Relaxed structures: Im-3m W(100) on Pnma Nb2C(100)

3 cells of W(100) on 2 of Nb2C(100), with [001] along [010]; the film is strained by +4.8% and −2.2% in the plane and −0.6% along its normal. The learned potential PET-MAD placed the film on the substrate, for up to three pairs of terminations. DFT then relaxed up to 6 Å on each side of the interface, with the rest of the substrate held and the rest of the film rigid, and the same atoms of each slab alone.

The interface (C12Nb24W24), relaxed in r2SCAN+rVV10:
60
Lattice="3.0879 0 0 0 9.9283 0 0 0 40.32" pbc="T T F"
Nb 2.319 3.663 6.507
Nb 2.319 8.627 6.507
C 0.776 2.401 7.082
C 0.776 7.365 7.082
Nb 2.32 1.126 7.948
Nb 2.32 6.09 7.948
Nb 0.774 3.662 9.046
Nb 0.774 8.627 9.046
C 2.317 4.945 9.87
C 2.317 9.909 9.87
Nb 0.772 1.238 10.7
Nb 0.772 6.202 10.7
Nb 2.316 3.741 11.719
Nb 2.316 8.705 11.719
C 0.772 0.051 12.576
C 0.772 5.015 12.576
Nb 2.316 1.32 13.442
Nb 2.316 6.284 13.442
Nb 0.772 3.802 14.463
Nb 0.772 8.766 14.463
C 2.316 2.533 15.329
C 2.316 7.497 15.329
Nb 0.772 1.258 16.187
Nb 0.772 6.223 16.187
Nb 2.316 3.703 17.164
Nb 2.316 8.659 17.253
C 0.772 2.43 17.996
C 0.772 7.427 18.144
Nb 2.316 1.131 18.876
Nb 2.316 6.131 18.924
Nb 0.772 3.636 19.85
Nb 0.772 8.639 20.199
C 2.316 4.783 20.776
C 2.316 0.062 20.88
Nb 0.772 1.524 21.435
Nb 0.772 5.998 21.555
W 2.316 3.759 22.787
W 2.316 0.284 23.168
W 2.316 7.381 23.189
W 0.772 2.132 24.537
W 0.772 5.426 24.512
W 0.772 8.775 24.732
W 2.316 3.778 26.076
W 2.316 0.526 26.214
W 2.316 7.041 26.202
W 0.772 2.16 27.713
W 0.772 5.409 27.7
W 0.772 8.745 27.746
W 2.316 0.473 29.3
W 2.316 3.782 29.3
W 2.316 7.091 29.3
W 0.773 2.128 30.826
W 0.773 5.437 30.826
W 0.773 8.746 30.826
W 2.319 0.473 32.472
W 2.319 3.783 32.472
W 2.319 7.092 32.472
W 0.78 2.127 33.836
W 0.78 5.437 33.836
W 0.78 8.746 33.836

The strained slab of Im-3m W(100) alone (W24), relaxed in r2SCAN+rVV10:
24
Lattice="3.0879 0 0 0 9.9283 0 0 0 24" pbc="T T F"
W 2.315 0.471 6.694
W 2.315 3.781 6.694
W 2.315 7.09 6.694
W 0.77 2.127 8.06
W 0.77 5.436 8.06
W 0.77 8.745 8.06
W 2.314 0.472 9.669
W 2.314 3.781 9.669
W 2.314 7.09 9.669
W 0.77 2.126 11.208
W 0.77 5.436 11.208
W 0.77 8.745 11.208
W 2.314 0.472 12.796
W 2.314 3.781 12.796
W 2.314 7.091 12.796
W 0.77 2.127 14.323
W 0.77 5.436 14.323
W 0.77 8.746 14.323
W 2.317 0.472 15.969
W 2.317 3.782 15.969
W 2.317 7.091 15.969
W 0.778 2.127 17.333
W 0.778 5.436 17.333
W 0.778 8.746 17.333

The interface (C12Nb24W24), relaxed in r2SCAN+rVV10:
60
Lattice="3.0879 0 0 0 9.9283 0 0 0 40.32" pbc="T T F"
Nb 0.775 3.639 6.511
Nb 0.775 8.603 6.511
C 2.316 4.913 7.094
C 2.316 9.877 7.094
Nb 0.772 1.185 7.966
Nb 0.772 6.149 7.966
Nb 2.316 3.706 9.054
Nb 2.316 8.671 9.054
C 0.771 0.061 9.851
C 0.771 5.025 9.851
Nb 2.316 1.32 10.71
Nb 2.316 6.284 10.71
Nb 0.772 3.802 11.733
Nb 0.772 8.766 11.733
C 2.316 2.533 12.599
C 2.316 7.497 12.599
Nb 0.772 1.258 13.456
Nb 0.772 6.223 13.456
Nb 2.316 3.706 14.464
Nb 2.316 8.67 14.464
C 0.772 2.431 15.321
C 0.772 7.395 15.321
Nb 2.316 1.162 16.187
Nb 2.316 6.126 16.187
Nb 0.771 3.66 17.18
Nb 0.771 8.598 17.275
C 2.315 4.931 18.04
C 2.315 9.837 18.14
Nb 0.771 1.237 18.882
Nb 0.771 6.218 18.896
Nb 2.315 3.757 19.846
Nb 2.315 8.817 20.205
C 0.771 4.924 20.758
C 0.77 0.237 20.892
Nb 2.314 1.673 21.459
Nb 2.314 6.144 21.538
W 0.77 3.907 22.8
W 0.77 0.447 23.186
W 0.77 7.527 23.165
W 2.314 2.284 24.55
W 2.314 5.574 24.501
W 2.314 8.916 24.725
W 0.769 3.929 26.084
W 0.769 0.67 26.219
W 0.769 7.188 26.197
W 2.313 2.303 27.715
W 2.313 5.554 27.698
W 2.313 8.886 27.743
W 0.769 0.616 29.301
W 0.769 3.925 29.301
W 0.769 7.235 29.301
W 2.314 2.271 30.828
W 2.314 5.58 30.828
W 2.314 8.89 30.828
W 0.772 0.617 32.474
W 0.772 3.926 32.474
W 0.772 7.235 32.474
W 2.322 2.271 33.838
W 2.322 5.58 33.838
W 2.322 8.89 33.838
